Relaxed structures from a DFT study of one Re atom on free-standing monolayer 1H-MoS2 with one S vacancy in the upper face

They can include metastable forms and reference structures, such as a clean host or a free molecule. Learned potentials proposed many of the starting structures, and made any amorphous part.

A slab (Mo27ReS53, net moment 1 μB), relaxed in r2SCAN+rVV10:
81
Lattice="14.2758 8.2421 0 -14.2758 8.2421 0 0 0 17" pbc="T T F"
Re 0 14.412 6.365
S -1.901 13.635 7.174
S 1.902 13.634 7.168
S 0 0.051 7.276
S -1.618 2.742 7.434
S 1.616 2.742 7.434
S -11.062 8.283 7.412
S 11.06 8.283 7.412
S -0.002 10.975 7.414
S -4.772 2.764 7.502
S 4.77 2.764 7.502
S -9.437 5.503 7.475
S -6.325 5.5 7.52
S -3.178 5.495 7.501
S -0.001 5.492 7.476
S 3.175 5.495 7.501
S 6.323 5.5 7.52
S 9.436 5.503 7.476
S -4.768 8.235 7.515
S -1.598 8.232 7.482
S 1.596 8.232 7.482
S 4.766 8.235 7.516
S -7.913 8.252 7.509
S 7.911 8.252 7.509
S -6.363 10.989 7.51
S -3.219 10.954 7.464
S 3.217 10.954 7.463
S 6.361 10.989 7.51
Mo -12.712 9.107 8.921
Mo 12.71 9.106 8.921
Mo -1.591 11.918 8.945
Mo 1.588 11.919 8.944
Mo -0.004 14.782 8.909
Mo -0.001 3.622 8.992
Mo -3.165 3.652 9.042
Mo 3.163 3.652 9.042
Mo -1.581 6.402 9.044
Mo 1.579 6.402 9.044
Mo -11.071 6.457 8.964
Mo 11.069 6.457 8.966
Mo -9.523 9.171 9.039
Mo -3.173 9.16 9.048
Mo -0.001 9.168 9.008
Mo 3.17 9.16 9.048
Mo 9.521 9.17 9.039
Mo -4.765 11.916 9.038
Mo 4.762 11.916 9.038
Mo -6.34 3.67 9.074
Mo 6.338 3.67 9.074
Mo -7.912 6.421 9.067
Mo -4.746 6.409 9.077
Mo 4.744 6.41 9.077
Mo 7.91 6.421 9.068
Mo -6.344 9.165 9.075
Mo 6.342 9.165 9.075
S -1.536 13.839 10.438
S 1.532 13.841 10.435
S -1.535 2.645 10.536
S 1.533 2.645 10.536
S -11.191 8.238 10.539
S 11.19 8.239 10.539
S -0.001 11.048 10.514
S -4.739 2.743 10.615
S 4.737 2.743 10.615
S -0.001 5.446 10.578
S -9.546 5.519 10.581
S -6.337 5.501 10.635
S -3.145 5.476 10.615
S 3.143 5.476 10.615
S 6.335 5.501 10.635
S 9.543 5.519 10.582
S -7.95 8.255 10.622
S -4.744 8.253 10.626
S -1.567 8.252 10.59
S 1.565 8.252 10.59
S 4.742 8.254 10.626
S 7.947 8.255 10.622
S -6.333 11.006 10.621
S -3.134 11.032 10.566
S 3.131 11.033 10.564
S 6.33 11.006 10.621

A slab (Mo27ReS53, net moment 1 μB), relaxed in r2SCAN+rVV10:
81
Lattice="14.2758 8.2421 0 -14.2758 8.2421 0 0 0 17" pbc="T T F"
Re -1.818 15.28 6.548
S -1.112 13.216 6.588
S 0.042 0.05 6.926
S 10.856 8.543 7.03
S 1.817 13.609 7.036
S -1.643 2.835 7.148
S 1.608 2.762 7.176
S 9.462 5.548 7.197
S -11.068 8.264 7.156
S 0.112 10.826 7.209
S -3.199 10.941 7.164
S -6.367 10.995 7.243
S -4.841 2.846 7.307
S 4.761 2.762 7.255
S -9.444 5.472 7.261
S -6.35 5.519 7.317
S -3.195 5.521 7.289
S 0.001 5.522 7.26
S 3.177 5.497 7.292
S 6.317 5.513 7.287
S -7.927 8.249 7.268
S -4.773 8.232 7.275
S -1.578 8.216 7.27
S 1.622 8.202 7.304
S 4.757 8.236 7.334
S 7.848 8.281 7.304
S 3.244 10.925 7.279
S 6.344 10.996 7.335
Mo 0.144 14.551 8.332
Mo -1.601 0.969 8.57
Mo -12.752 9.117 8.626
Mo -1.536 11.857 8.615
Mo -0.016 3.636 8.739
Mo -11.098 6.414 8.714
Mo 11.015 6.605 8.687
Mo -4.735 11.936 8.733
Mo 1.63 11.889 8.747
Mo 3.157 3.639 8.805
Mo -3.18 3.679 8.822
Mo 6.34 3.671 8.822
Mo -1.592 6.404 8.836
Mo 7.916 6.423 8.827
Mo 0.02 9.114 8.833
Mo -9.541 9.166 8.789
Mo -6.35 9.177 8.821
Mo -3.171 9.168 8.795
Mo 9.454 9.237 8.825
Mo -6.373 3.711 8.895
Mo -7.935 6.439 8.851
Mo -4.763 6.43 8.863
Mo 1.587 6.384 8.852
Mo 4.748 6.398 8.873
Mo 3.175 9.14 8.881
Mo 6.322 9.17 8.898
Mo 4.758 11.91 8.861
S -1.514 13.859 9.941
S 1.493 13.834 10.192
S -1.532 2.643 10.288
S 1.506 2.618 10.274
S -11.248 8.238 10.26
S 11.189 8.331 10.25
S -6.297 11.031 10.341
S -0.017 11.036 10.289
S -3.111 11.066 10.268
S -4.708 13.751 10.316
S -4.758 2.782 10.419
S -0.013 5.427 10.363
S 3.151 5.437 10.407
S -9.575 5.545 10.367
S -3.163 5.488 10.405
S 6.357 5.482 10.403
S -6.361 5.55 10.438
S 1.573 8.215 10.424
S 7.943 8.246 10.418
S -7.964 8.286 10.382
S -4.751 8.291 10.386
S -1.602 8.251 10.382
S -9.537 10.975 10.366
S 3.137 11.018 10.398
S 4.744 8.224 10.45
S 6.319 11.016 10.452

A slab (Mo27ReS53, net moment 1 μB), relaxed in r2SCAN+rVV10:
81
Lattice="14.2758 8.2421 0 -14.2758 8.2421 0 0 0 17" pbc="T T F"
Re 0.133 2.175 6.548
S 2.275 2.595 6.587
S -0.023 16.422 6.925
S -1.972 2.81 7.028
S -10.877 8.104 7.035
S 10.998 8.246 7.147
S -0.074 5.515 7.196
S 3.201 5.541 7.164
S 1.57 8.258 7.243
S -9.319 10.973 7.208
S -1.589 13.71 7.176
S 1.584 13.694 7.156
S -6.352 5.491 7.335
S -3.248 5.546 7.303
S 6.371 5.5 7.269
S -7.84 8.211 7.279
S -4.755 8.246 7.334
S 7.896 8.248 7.289
S -1.617 8.257 7.286
S 4.759 8.258 7.275
S -6.293 10.977 7.303
S -3.173 10.983 7.291
S -0.012 10.98 7.255
S 3.168 10.981 7.268
S 6.321 10.981 7.316
S 9.389 11.01 7.307
S -4.783 13.721 7.26
S 4.814 13.683 7.261
Mo -12.53 9.083 8.331
Mo 3.239 3.643 8.614
Mo 12.635 9.143 8.569
Mo 0.004 14.727 8.626
Mo -0.213 3.643 8.686
Mo 1.571 6.374 8.732
Mo 11.118 6.437 8.739
Mo -9.481 9.126 8.747
Mo 3.171 14.645 8.713
Mo -3.273 3.677 8.824
Mo -1.606 6.416 8.827
Mo 4.75 6.403 8.794
Mo 7.933 6.418 8.836
Mo -0.01 9.157 8.821
Mo 3.153 9.151 8.821
Mo 9.499 9.156 8.822
Mo -7.884 11.909 8.832
Mo -1.574 11.93 8.804
Mo 1.567 11.92 8.789
Mo -7.937 6.407 8.861
Mo -4.781 6.423 8.898
Mo -6.329 9.164 8.88
Mo -3.167 9.173 8.872
Mo 6.325 9.15 8.863
Mo -4.736 11.917 8.852
Mo 4.732 11.893 8.851
Mo 7.875 11.905 8.895
S 1.516 2.623 9.939
S -1.621 2.628 10.249
S -11.235 8.273 10.192
S 4.71 2.737 10.288
S 0.013 5.443 10.315
S 3.136 5.401 10.267
S 1.574 8.179 10.34
S 11.22 8.246 10.287
S -1.515 13.87 10.274
S 1.517 13.863 10.26
S -3.171 5.481 10.417
S 6.329 5.503 10.381
S 9.569 5.539 10.363
S -1.57 8.237 10.402
S 4.719 8.21 10.386
S 7.941 8.236 10.405
S -7.974 8.257 10.398
S -4.751 8.262 10.45
S -6.329 11.013 10.423
S -3.134 11.035 10.407
S 0.002 11.013 10.366
S 3.117 10.995 10.382
S 6.288 10.974 10.438
S 9.487 10.97 10.419
S 4.686 13.761 10.367
S -6.381 5.502 10.452

A slab (Mo27ReS53, net moment 3 μB), relaxed in r2SCAN+rVV10:
81
Lattice="14.2758 8.2421 0 -14.2758 8.2421 0 0 0 17" pbc="T T F"
S 10.654 8.042 6.542
S 13.947 8.138 6.558
S -1.591 2.828 6.795
S -1.616 13.675 6.832
S -4.817 2.781 6.87
S 0.028 5.641 6.922
S 7.721 8.202 6.865
S -4.908 13.604 6.865
S 1.594 2.776 6.99
S 6.264 5.448 6.963
S -9.485 5.52 7.042
S -6.32 5.51 6.997
S -3.161 5.501 6.958
S 3.16 5.491 7.01
S -7.823 8.213 7.05
S -4.711 8.223 7.011
S -1.571 8.282 6.985
S 1.581 8.3 6.991
S 4.67 8.264 6.964
S -6.364 10.923 7.006
S -3.176 10.966 6.958
S 0.019 11.032 6.974
S 6.309 11.013 6.954
S 3.151 11.054 6.992
S 1.602 13.835 6.975
S -10.903 8.258 7.115
S -9.471 10.934 7.08
Mo 12.144 8.955 8.018
Re 0.17 1.337 8.259
Mo 10.973 6.353 8.312
Mo 9.348 9.114 8.344
Mo -0.113 14.768 8.329
Mo -3.162 3.604 8.421
Mo 0.033 3.897 8.495
Mo -1.569 6.437 8.528
Mo 4.731 6.441 8.535
Mo 7.86 6.39 8.455
Mo 0.004 9.211 8.545
Mo 3.142 9.216 8.548
Mo 6.271 9.162 8.493
Mo -4.778 11.871 8.508
Mo -1.601 11.943 8.485
Mo 4.768 11.91 8.549
Mo 7.936 11.89 8.5
Mo 1.567 11.997 8.535
Mo 3.225 3.699 8.614
Mo -11.041 6.429 8.63
Mo -7.861 6.391 8.6
Mo -4.708 6.381 8.556
Mo 1.584 6.474 8.555
Mo -6.26 9.121 8.599
Mo -3.141 9.172 8.55
Mo -7.91 11.9 8.577
Mo -9.296 9.113 8.682
Mo -12.031 9.185 8.925
S -1.42 2.405 9.811
S 10.963 8.17 9.845
S -1.642 13.894 9.926
S 9.489 5.499 9.987
S 7.873 8.23 10.001
S 9.542 10.903 9.974
S 1.433 13.913 10.023
S -6.273 5.428 10.115
S -3.113 5.38 10.054
S 6.341 5.529 10.082
S -0.01 5.592 10.14
S 3.19 5.557 10.124
S -4.661 8.207 10.133
S -1.567 8.267 10.102
S 1.578 8.307 10.114
S 4.726 8.279 10.09
S -6.298 10.993 10.125
S -3.155 11.038 10.076
S 6.361 10.97 10.074
S -0.021 11.074 10.078
S 3.142 11.06 10.102
S 4.815 13.675 10.14
S 1.623 2.921 10.184
S -7.743 8.178 10.214
S -9.435 11.014 10.178
S -10.793 8.034 10.458

A slab (Mo27ReS53, net moment 3 μB), relaxed in r2SCAN+rVV10:
81
Lattice="14.2758 8.2421 0 -14.2758 8.2421 0 0 0 17" pbc="T T F"
S 10.693 8.078 6.395
S 14.008 8.159 6.4
S -1.579 2.862 6.6
S -4.81 2.799 6.719
S 7.726 8.205 6.741
S -4.918 13.616 6.72
S -1.621 13.678 6.679
S 1.623 2.86 6.761
S -3.15 5.54 6.808
S 0.04 5.691 6.767
S -3.166 10.981 6.838
S 6.236 5.438 6.863
S -6.325 5.529 6.895
S 3.161 5.501 6.912
S -4.736 8.245 6.883
S -1.546 8.323 6.882
S 1.596 8.34 6.925
S 4.66 8.268 6.898
S -6.397 10.928 6.882
S 6.307 11.01 6.872
S 0.081 11.083 6.921
S -9.456 5.522 6.982
S -7.965 8.231 7.023
S -9.526 10.886 7
S 3.138 11.088 6.977
S 1.677 13.882 7.01
S -11.218 8.275 7.452
Mo 12.254 8.973 7.838
Re 0.331 1.39 8.08
Mo -3.135 3.622 8.24
Mo 10.979 6.364 8.157
Mo 9.387 9.127 8.189
Mo -0.184 14.835 8.246
Mo 0.072 3.908 8.283
Mo 7.862 6.389 8.326
Mo -6.308 3.648 8.384
Mo -4.693 6.398 8.425
Mo -1.554 6.447 8.394
Mo 6.294 9.15 8.399
Mo -3.149 9.185 8.426
Mo -4.788 11.885 8.37
Mo -1.591 11.969 8.373
Mo 3.215 3.663 8.472
Mo -7.841 6.374 8.545
Mo 4.718 6.427 8.453
Mo 1.578 6.48 8.452
Mo -6.288 9.137 8.478
Mo 0.012 9.24 8.475
Mo 3.151 9.226 8.503
Mo -7.937 11.885 8.474
Mo 4.804 11.908 8.505
Mo 1.587 12.05 8.525
Mo -10.862 6.325 8.713
Mo -9.413 9.148 8.709
Mo -12.523 8.309 9.413
S -1.368 2.389 9.57
S 11.024 8.197 9.659
S 9.498 5.516 9.843
S 9.605 10.904 9.824
S -1.686 13.903 9.814
S 1.576 2.591 9.934
S -3.091 5.375 9.903
S 7.93 8.226 9.868
S -3.166 11.052 9.944
S -6.207 5.423 10.011
S -0.004 5.542 9.992
S 3.148 5.507 10.017
S 6.353 5.524 9.972
S -4.67 8.222 10.002
S -1.58 8.267 9.987
S 1.57 8.298 10.042
S 4.752 8.263 10.014
S 6.428 10.94 9.983
S -6.301 11.001 10
S -0.036 11.115 10.011
S 4.788 2.829 10.111
S -7.725 8.212 10.122
S 3.161 11.072 10.069
S 1.392 14.205 10.08
S 4.975 13.6 10.175
S -10.53 8.025 10.605

A slab (Mo27ReS53, net moment 3 μB), relaxed in r2SCAN+rVV10:
81
Lattice="14.2758 8.2421 0 -14.2758 8.2421 0 0 0 17" pbc="T T F"
S 1.591 2.993 6.642
S -0.081 16.435 6.649
S -1.63 2.776 6.793
S 11.077 8.263 6.839
S -1.647 13.721 6.812
S -4.782 2.76 6.898
S -6.349 5.505 6.938
S -3.186 5.526 6.891
S 3.188 5.536 6.908
S 6.326 5.509 6.929
S 9.481 5.505 6.892
S -0.018 5.589 6.851
S -11.035 8.183 6.895
S -4.761 8.259 6.923
S -1.585 8.291 6.913
S 1.596 8.289 6.931
S 7.917 8.257 6.922
S -9.505 10.97 6.918
S -6.361 11.001 6.923
S -3.187 11.003 6.908
S 0.027 11.027 6.933
S 1.649 13.745 6.934
S -9.506 5.498 6.975
S -7.933 8.245 6.957
S 4.752 8.267 6.954
S 3.163 11.015 6.971
S 6.338 10.996 6.952
Re 1.498 1.028 7.958
Mo -1.537 0.902 8.313
Mo -0.029 3.693 8.323
Mo -0.033 14.664 8.329
Mo -3.168 3.668 8.417
Mo 3.143 3.651 8.407
Mo -1.591 6.438 8.445
Mo 11.101 6.436 8.406
Mo 9.537 9.17 8.446
Mo -1.594 11.939 8.444
Mo -6.334 3.669 8.489
Mo 6.328 3.674 8.481
Mo -7.915 6.411 8.517
Mo -4.75 6.423 8.477
Mo 1.575 6.431 8.451
Mo 4.75 6.422 8.493
Mo 7.925 6.424 8.473
Mo -9.522 9.156 8.519
Mo -6.335 9.175 8.487
Mo -3.173 9.184 8.474
Mo 0 9.189 8.484
Mo 3.168 9.179 8.515
Mo 6.352 9.164 8.504
Mo -4.768 11.927 8.464
Mo 1.581 11.949 8.518
Mo 4.768 11.908 8.523
Mo -11.039 6.417 8.58
S 1.469 2.545 9.789
S -1.53 2.689 9.906
Mo -13.134 8.207 9.949
S -1.577 13.823 9.95
S -4.715 2.748 10.011
S 4.708 2.768 10.021
S -3.148 5.482 10.005
S -0.011 5.462 9.961
S 3.133 5.46 10
S 6.342 5.505 10.041
S 9.538 5.528 10.003
S 1.569 8.241 10.042
S -4.742 8.257 10.036
S -1.589 8.255 10.024
S 7.972 8.251 10.033
S 11.224 8.261 9.95
S -6.347 11.016 10.034
S -3.17 11.03 10.019
S -0.029 11.029 10.037
S -6.31 5.497 10.054
S 4.758 8.245 10.062
S -7.891 8.267 10.053
S 3.157 11.013 10.077
S 6.371 10.987 10.064
S 4.811 13.7 10.098
S 1.497 13.897 10.071
S -10.813 8.092 10.358

A slab (Mo27ReS53, net moment 3 μB), relaxed in r2SCAN+rVV10:
81
Lattice="14.2758 8.2421 0 -14.2758 8.2421 0 0 0 17" pbc="T T F"
S 1.442 3.338 6.699
S -10.664 7.822 6.699
S 4.595 2.653 6.982
S 0.178 0.103 7.107
S -1.633 2.771 7.087
S 6.315 5.494 7.079
S 9.52 5.497 7.091
S 3.155 5.683 7.056
S -7.777 8.134 7.056
S 7.929 8.242 7.131
S 11.119 8.269 7.067
S -6.361 10.964 7.079
S -3.174 10.989 7.131
S -1.556 13.738 7.067
S 1.583 13.685 7.087
S -6.298 5.443 7.164
S -3.182 5.503 7.173
S -0.078 5.624 7.156
S -4.722 8.223 7.16
S -1.6 8.275 7.178
S 1.564 8.309 7.164
S 4.76 8.284 7.16
S -0.011 10.991 7.158
S 3.175 10.978 7.173
S 6.366 10.961 7.178
S 9.513 10.98 7.157
S 4.831 13.605 7.156
Re 2.336 1.349 7.285
Mo 3.037 3.816 8.498
Mo -9.453 8.965 8.499
Mo -1.544 0.934 8.597
Mo 6.271 3.621 8.575
Mo -0.046 3.709 8.625
Mo 7.922 6.39 8.648
Mo 11.144 6.434 8.621
Mo -4.781 11.908 8.648
Mo 3.189 14.59 8.625
Mo 0.036 14.681 8.597
Mo -3.177 3.651 8.707
Mo -7.883 6.366 8.693
Mo -4.753 6.397 8.734
Mo 4.748 6.424 8.668
Mo -1.621 6.452 8.741
Mo 1.571 6.474 8.693
Mo -6.339 9.142 8.668
Mo 6.364 9.14 8.722
Mo 9.539 9.135 8.681
Mo -3.179 9.184 8.722
Mo -0.018 9.188 8.736
Mo 3.164 9.17 8.734
Mo -1.595 11.936 8.681
Mo 1.573 11.909 8.707
Mo 4.777 11.854 8.741
Mo 7.948 11.876 8.736
Mo 1.285 0.742 9.168
S 4.615 2.665 10.008
S -1.539 2.693 10.203
S 1.533 2.837 10.238
S 6.32 5.416 10.174
S -0.018 5.502 10.238
S 3.156 5.494 10.209
S 9.536 5.506 10.183
S -11.052 8.151 10.238
S -7.941 8.229 10.209
S 7.962 8.187 10.243
S 11.21 8.233 10.19
S -6.425 11.008 10.174
S -3.205 11.045 10.243
S 4.756 13.718 10.238
S -1.542 13.834 10.19
S 1.562 13.805 10.203
S -6.334 5.472 10.29
S -3.176 5.473 10.293
S 4.767 8.218 10.265
S -4.776 8.262 10.265
S -1.608 8.28 10.301
S 1.571 8.263 10.29
S 9.54 10.942 10.27
S -0.031 11.034 10.27
S 3.151 10.998 10.293
S 6.366 10.952 10.301

A slab (Mo27ReS53, net moment 5 μB), relaxed in r2SCAN+rVV10:
81
Lattice="14.2758 8.2421 0 -14.2758 8.2421 0 0 0 17" pbc="T T F"
S -1.606 2.783 6.826
S 1.575 2.783 6.826
S -11.086 8.228 6.826
S 11.055 8.228 6.826
S 14.26 8.242 6.788
S -1.63 13.715 6.826
S 1.599 13.715 6.826
S 4.745 2.748 6.887
S -6.352 5.493 6.899
S -3.191 5.501 6.894
S -0.016 5.52 6.879
S 3.16 5.501 6.894
S 6.321 5.493 6.899
S 9.48 5.482 6.88
S -7.939 8.241 6.893
S -4.774 8.242 6.906
S -1.605 8.249 6.899
S 1.573 8.249 6.899
S 4.743 8.242 6.906
S 7.908 8.241 6.894
S -6.365 10.983 6.899
S -3.192 10.983 6.894
S -0.016 10.987 6.887
S 3.161 10.984 6.894
S 6.334 10.983 6.899
S 9.5 10.99 6.887
S 4.765 13.724 6.879
Mo 1.571 0.916 8.335
Mo 12.673 9.158 8.335
Mo -0.016 14.652 8.336
Mo -3.179 3.656 8.433
Mo -0.016 3.662 8.403
Mo 3.148 3.656 8.433
Mo -7.944 6.408 8.448
Mo -1.601 6.413 8.448
Mo 1.57 6.413 8.448
Mo 7.913 6.408 8.448
Mo 11.088 6.41 8.403
Mo -9.543 9.153 8.433
Mo 9.512 9.153 8.433
Mo -4.777 11.904 8.448
Mo -1.6 11.916 8.433
Mo 1.569 11.916 8.433
Mo 4.745 11.904 8.448
Mo 3.156 14.653 8.403
Mo 6.324 3.66 8.453
Mo -4.771 6.408 8.459
Mo 4.74 6.408 8.459
Mo -6.364 9.156 8.459
Mo -3.188 9.161 8.459
Mo -0.015 9.163 8.453
Mo 3.157 9.162 8.459
Mo 6.333 9.156 8.459
Mo 7.92 11.902 8.453
S -1.558 2.686 9.957
S 1.527 2.686 9.956
S 4.727 2.738 9.996
S -6.361 5.492 10.011
S -3.178 5.479 10.004
S -0.016 5.477 9.988
S 3.146 5.478 10.004
S 6.33 5.492 10.011
S 9.517 5.503 9.988
S -11.194 8.235 9.956
S -7.966 8.241 10.004
S -4.774 8.242 10.016
S -1.599 8.242 10.011
S 1.568 8.243 10.011
S 4.743 8.242 10.016
S 7.934 8.241 10.004
S 11.163 8.235 9.957
S -6.362 10.991 10.011
S -3.18 11.006 10.004
S -0.016 11.007 9.996
S 3.148 11.006 10.004
S 6.331 10.991 10.011
S 9.517 10.98 9.996
S 4.728 13.745 9.988
S -1.571 13.805 9.957
S 1.539 13.805 9.957
Re 14.26 8.243 10.212

A slab (Mo27ReS53, net moment 3 μB), relaxed in r2SCAN+rVV10:
81
Lattice="14.2758 8.2421 0 -14.2758 8.2421 0 0 0 17" pbc="T T F"
S -1.449 3.371 6.668
S 10.63 7.81 6.67
S -4.599 2.654 7.001
S -0.112 0.064 7.144
S 1.651 2.75 7.097
S -9.506 5.487 7.132
S -6.309 5.493 7.111
S -3.153 5.695 7.07
S 7.767 8.124 7.071
S -11.092 8.252 7.105
S 6.363 10.958 7.111
S -1.557 13.678 7.097
S 1.583 13.72 7.105
Mo -2.321 1.339 7.242
S 6.303 5.432 7.189
S 3.191 5.495 7.198
S 0.089 5.622 7.174
S -7.915 8.235 7.17
S 4.727 8.215 7.193
S -4.751 8.282 7.192
S -1.554 8.308 7.189
S 1.61 8.267 7.21
S -9.498 10.968 7.187
S -6.355 10.955 7.21
S -3.164 10.972 7.198
S 0.028 10.983 7.187
S 3.186 10.978 7.17
S -4.825 13.595 7.174
Mo -3.031 3.819 8.496
Mo 9.452 8.957 8.497
Mo 1.563 0.919 8.624
Mo -6.263 3.615 8.6
Mo 0.039 3.683 8.61
Mo -3.171 14.607 8.61
Mo -0.014 14.669 8.624
Mo 3.183 3.64 8.728
Mo -11.126 6.422 8.664
Mo -7.909 6.383 8.688
Mo -4.736 6.419 8.697
Mo 7.891 6.361 8.712
Mo -1.564 6.468 8.711
Mo -9.524 9.129 8.719
Mo 6.348 9.133 8.697
Mo -1.562 11.906 8.727
Mo 1.607 11.925 8.719
Mo 4.793 11.898 8.688
Mo 1.628 6.438 8.766
Mo 4.761 6.387 8.763
Mo -6.35 9.137 8.758
Mo -3.152 9.166 8.763
Mo 0.027 9.18 8.766
Mo 3.187 9.172 8.758
Mo -7.937 11.87 8.767
Mo -4.762 11.853 8.766
Re -1.241 0.717 9.122
S -4.596 2.653 10.014
S 1.537 2.692 10.214
S -1.528 2.768 10.193
S -6.303 5.406 10.205
S -9.519 5.495 10.226
S -3.138 5.474 10.23
S 0.016 5.466 10.243
S -11.196 8.228 10.228
S 7.965 8.221 10.231
S 11.115 8.18 10.193
S 6.441 10.997 10.206
S -4.727 13.735 10.244
S -1.563 13.805 10.213
S 1.552 13.823 10.229
S 3.181 5.459 10.319
S 6.348 5.467 10.317
S -7.946 8.183 10.282
S -4.751 8.212 10.297
S 4.788 8.249 10.298
S -1.562 8.251 10.316
S 1.612 8.262 10.331
S -9.533 10.94 10.3
S -6.35 10.955 10.331
S -3.138 10.998 10.318
S 0.034 11.027 10.3
S 3.215 11.031 10.282

A slab (Mo27ReS53, net moment 3 μB), relaxed in r2SCAN+rVV10:
81
Lattice="14.2758 8.2421 0 -14.2758 8.2421 0 0 0 17" pbc="T T F"
S 0.271 0.158 5.879
Re 13.59 7.847 7.672
S 11.184 8.238 7.816
S -1.55 13.81 7.816
S 1.507 2.659 7.897
S 4.721 2.726 7.923
S -1.644 2.83 7.929
S -0.011 5.512 7.942
S 3.15 5.46 7.937
S 6.34 5.487 7.931
S 9.526 5.5 7.916
S -11.22 8.219 7.897
S -7.973 8.241 7.937
S 7.952 8.256 7.934
S -6.354 10.99 7.931
S -3.15 11.001 7.934
S 1.629 13.646 7.929
S 4.768 13.719 7.942
S -4.756 2.784 7.959
S -6.347 5.503 7.957
S -3.19 5.524 7.965
S -1.588 8.248 7.953
S 1.592 8.236 7.957
S 4.76 8.221 7.951
S -4.776 8.255 7.951
S 0.032 10.974 7.959
S 3.189 10.96 7.965
S 6.349 10.985 7.953
Mo 1.357 0.784 9.377
Mo 11.146 6.435 9.44
Mo -1.61 1.07 9.486
Mo 3.12 3.602 9.47
Mo -6.348 3.667 9.513
Mo -3.187 3.707 9.538
Mo -0.03 3.658 9.476
Mo 6.324 3.651 9.48
Mo -7.945 6.414 9.5
Mo -4.772 6.434 9.518
Mo -1.595 6.425 9.514
Mo 1.582 6.398 9.5
Mo 4.751 6.379 9.493
Mo 7.949 6.413 9.476
Mo -9.597 9.143 9.47
Mo 3.185 9.135 9.518
Mo 6.357 9.145 9.499
Mo -6.376 9.167 9.493
Mo -3.177 9.175 9.499
Mo 0.001 9.154 9.513
Mo 9.556 9.179 9.48
Mo -4.747 11.92 9.476
Mo -1.549 11.929 9.48
Mo 1.616 11.871 9.538
Mo 4.767 11.891 9.514
Mo 0.121 14.555 9.486
Mo 3.152 14.63 9.476
S 1.482 2.586 10.979
S 4.71 2.72 11.027
S 3.152 5.433 11.04
S -9.525 5.504 11.049
S 0.004 5.483 11.049
S 6.354 5.481 11.036
S 9.559 5.519 11.014
S -11.296 8.233 10.979
S 7.971 8.245 11.036
S -7.995 8.256 11.04
S 11.173 8.261 11.019
S -6.352 11.005 11.036
S -3.15 11.023 11.036
S -1.536 13.788 11.019
S -1.553 2.809 11.121
S -6.361 5.507 11.067
S -3.184 5.536 11.086
S 1.588 8.222 11.067
S 4.776 8.205 11.058
S -4.782 8.277 11.058
S -1.598 8.256 11.067
S -0.012 10.99 11.067
S 3.202 10.959 11.086
S 6.351 10.973 11.067
S 9.512 10.979 11.067
S 1.656 13.735 11.121

A slab (Mo27ReS53, net moment 3 μB), relaxed in r2SCAN+rVV10:
81
Lattice="14.2758 8.2421 0 -14.2758 8.2421 0 0 0 17" pbc="T T F"
S -13.631 8.082 6.522
S 10.494 8.111 6.786
S 1.784 13.617 6.946
S -1.621 13.936 6.87
S 1.625 2.76 7.133
S 9.324 5.417 7.07
S -9.414 5.465 7.137
S -1.589 8.228 7.136
Re 12.735 8.19 7.148
S -10.918 8.267 7.085
S -3.184 11.016 7.09
S 0.01 11.003 7.07
S 4.766 2.757 7.202
S -3.164 5.438 7.199
S -6.319 5.492 7.192
S -0.005 5.453 7.182
S 3.159 5.489 7.204
S 6.267 5.484 7.207
S -7.885 8.242 7.188
S -4.751 8.241 7.167
S 1.584 8.236 7.166
S 4.719 8.226 7.223
S 7.763 8.25 7.208
S -6.385 10.969 7.179
S 3.216 10.95 7.156
S 6.345 10.977 7.214
S 9.484 11.002 7.2
S -1.583 2.437 7.343
Mo 0.257 14.71 8.309
Mo 10.912 6.436 8.483
Mo -12.625 9.087 8.536
Mo -11.04 6.404 8.61
Mo 1.6 11.925 8.631
Mo -1.566 12.018 8.555
Mo 0.013 3.615 8.743
Mo 3.161 3.646 8.747
Mo -7.899 6.412 8.742
Mo -4.738 6.417 8.738
Mo -1.582 6.402 8.72
Mo 1.564 6.411 8.737
Mo 7.863 6.394 8.734
Mo -9.474 9.159 8.74
Mo -6.324 9.156 8.743
Mo -3.154 9.193 8.68
Mo -0.015 9.192 8.672
Mo 3.141 9.16 8.748
Mo 9.401 9.169 8.714
Mo -4.772 11.912 8.678
Mo 4.762 11.91 8.734
Mo -3.189 3.614 8.776
Mo -6.35 3.675 8.766
Mo 6.33 3.66 8.763
Mo 4.714 6.401 8.785
Mo 6.276 9.159 8.794
Mo -1.411 0.938 9.162
S -1.489 13.998 9.927
S 1.552 13.854 10.106
S 1.557 2.589 10.23
S 9.536 5.505 10.217
S -11.165 8.205 10.197
S 11.023 8.172 10.232
S -1.583 8.278 10.242
S -3.09 11.093 10.178
S -0.048 11.097 10.163
S -9.533 5.518 10.259
S -6.322 5.516 10.311
S -3.165 5.5 10.289
S 0 5.485 10.28
S 3.115 5.472 10.321
S 6.318 5.484 10.329
S -7.909 8.239 10.31
S 4.69 8.242 10.344
S 7.88 8.228 10.315
S -4.705 8.274 10.277
S 1.525 8.273 10.276
S -9.529 10.977 10.317
S -6.312 10.998 10.286
S 3.122 11.034 10.264
S 6.318 11.016 10.327
S 9.488 10.968 10.317
S -1.562 2.919 10.478
